Relaxed surfaces of ZrY6Te8 (P-1)

Miller indices refer to the conventional cell with roughly a = 7.4 Å, b = 7.4 Å, c = 8.6 Å, alpha = 73.2°, beta = 90.0°, gamma = 99.6°. A slab's termination, or an adsorbate's site, needn't be the most stable one. Unless it was free, the lattice is the bulk crystal's, which may come from another functional.

A (210) slab with H added as an adsorbate (1 H, 24 Te, 18 Y and 3 Zr atoms), relaxed in RPBE with the first 30 atoms held:
46
Lattice="8.7225 0 0 -4.3178 17.2927 0 0 0 21.5404" pbc="T T F"
Te 4.371 4.318 5.795
Te 0.11 17.264 6.197
Te 4.387 17.275 6.18
Te 0.067 4.336 6.255
Te 0.023 8.668 6.31
Te 4.442 8.673 6.285
Te 4.49 12.848 6.277
Te -0.007 12.859 6.305
Y 2.21 2.173 6.637
Y 6.581 2.231 6.602
Y 2.224 6.528 6.645
Y 6.586 6.484 6.602
Y 2.249 14.944 6.6
Zr -2.124 10.686 6.745
Y -2.124 15.075 6.683
Y 0.029 0.101 9.518
Te 2.257 2.283 9.542
Te 6.511 2.272 9.491
Zr 0.029 4.297 9.52
Te 2.27 6.321 9.549
Te 6.524 6.31 9.498
Y 0.029 8.492 9.522
Y 4.423 8.57 9.485
Te -2.121 10.731 9.48
Te 2.222 10.761 9.493
Y -0.005 12.949 9.541
Y 4.468 12.937 9.499
Te 2.241 15.125 9.547
Y 4.357 0.023 9.555
Te -2.139 15.155 9.561
Y 2.191 2.102 12.448
Y 6.542 2.083 12.399
Y 2.195 6.366 12.44
Y 6.565 6.405 12.405
Y -2.141 10.812 12.365
Y 2.208 10.928 12.444
Zr -2.155 15.246 12.459
Te -0.017 13.014 12.734
Te 4.447 13.001 12.712
Te 0.04 17.238 12.74
Te 4.401 17.247 12.722
Te -0.006 4.26 12.783
Te 4.354 8.613 12.838
Te 0.064 8.602 12.859
Te 4.395 4.286 13.262
H -2.153 15.169 14.326

A (210) slab with H added as an adsorbate (1 H, 24 Te, 18 Y and 3 Zr atoms), relaxed in RPBE with the first 30 atoms held:
46
Lattice="8.7225 0 0 -4.3178 17.2927 0 0 0 21.5404" pbc="T T F"
Te 4.371 4.318 5.795
Te 0.11 17.264 6.197
Te 4.387 17.275 6.18
Te 0.067 4.336 6.255
Te 0.023 8.668 6.31
Te 4.442 8.673 6.285
Te 4.49 12.848 6.277
Te -0.007 12.859 6.305
Y 2.21 2.173 6.637
Y 6.581 2.231 6.602
Y 2.224 6.528 6.645
Y 6.586 6.484 6.602
Y 2.249 14.944 6.6
Zr -2.124 10.686 6.745
Y -2.124 15.075 6.683
Y 0.029 0.101 9.518
Te 2.257 2.283 9.542
Te 6.511 2.272 9.491
Zr 0.029 4.297 9.52
Te 2.27 6.321 9.549
Te 6.524 6.31 9.498
Y 0.029 8.492 9.522
Y 4.423 8.57 9.485
Te -2.121 10.731 9.48
Te 2.222 10.761 9.493
Y -0.005 12.949 9.541
Y 4.468 12.937 9.499
Te 2.241 15.125 9.547
Y 4.357 0.023 9.555
Te -2.139 15.155 9.561
H 4.396 6.345 11.595
Zr -2.139 15.251 12.296
Y 6.583 2.086 12.416
Y 6.266 6.401 12.44
Y -2.103 10.834 12.364
Y 2.171 2.108 12.453
Y 2.522 6.358 12.467
Y 2.184 10.984 12.455
Te -0.004 4.365 12.733
Te 4.481 13.053 12.718
Te -4.301 17.228 12.737
Te 0.028 17.229 12.737
Te 0.089 8.54 12.792
Te -0.028 13.079 12.766
Te 4.346 8.825 13.147
Te 4.411 4.087 13.614

A (210) slab (24 Te, 18 Y and 3 Zr atoms), relaxed in RPBE with the first 30 atoms held:
45
Lattice="8.7225 0 0 -4.3178 17.2927 0 0 0 21.5404" pbc="T T F"
Te 4.371 4.318 5.795
Te 0.11 17.264 6.197
Te 4.387 17.275 6.18
Te 0.067 4.336 6.255
Te 0.023 8.668 6.31
Te 4.442 8.673 6.285
Te 4.49 12.848 6.277
Te -0.007 12.859 6.305
Y 2.21 2.173 6.637
Y 6.581 2.231 6.602
Y 2.224 6.528 6.645
Y 6.586 6.484 6.602
Y 2.249 14.944 6.6
Zr -2.124 10.686 6.745
Y -2.124 15.075 6.683
Y 0.029 0.101 9.518
Te 2.257 2.283 9.542
Te 6.511 2.272 9.491
Zr 0.029 4.297 9.52
Te 2.27 6.321 9.549
Te 6.524 6.31 9.498
Y 0.029 8.492 9.522
Y 4.423 8.57 9.485
Te -2.121 10.731 9.48
Te 2.222 10.761 9.493
Y -0.005 12.949 9.541
Y 4.468 12.937 9.499
Te 2.241 15.125 9.547
Y 4.357 0.023 9.555
Te -2.139 15.155 9.561
Zr -2.136 15.196 12.297
Y 2.193 2.104 12.44
Y 6.56 2.065 12.396
Y 2.198 6.369 12.44
Y 6.573 6.421 12.404
Y -2.137 10.819 12.358
Y 2.213 10.943 12.44
Te 4.468 13.031 12.734
Te -4.283 17.213 12.728
Te -0.007 4.26 12.791
Te 4.356 8.623 12.841
Te -0.024 13.043 12.762
Te 0.024 17.212 12.752
Te 0.073 8.616 12.863
Te 4.409 4.277 13.243
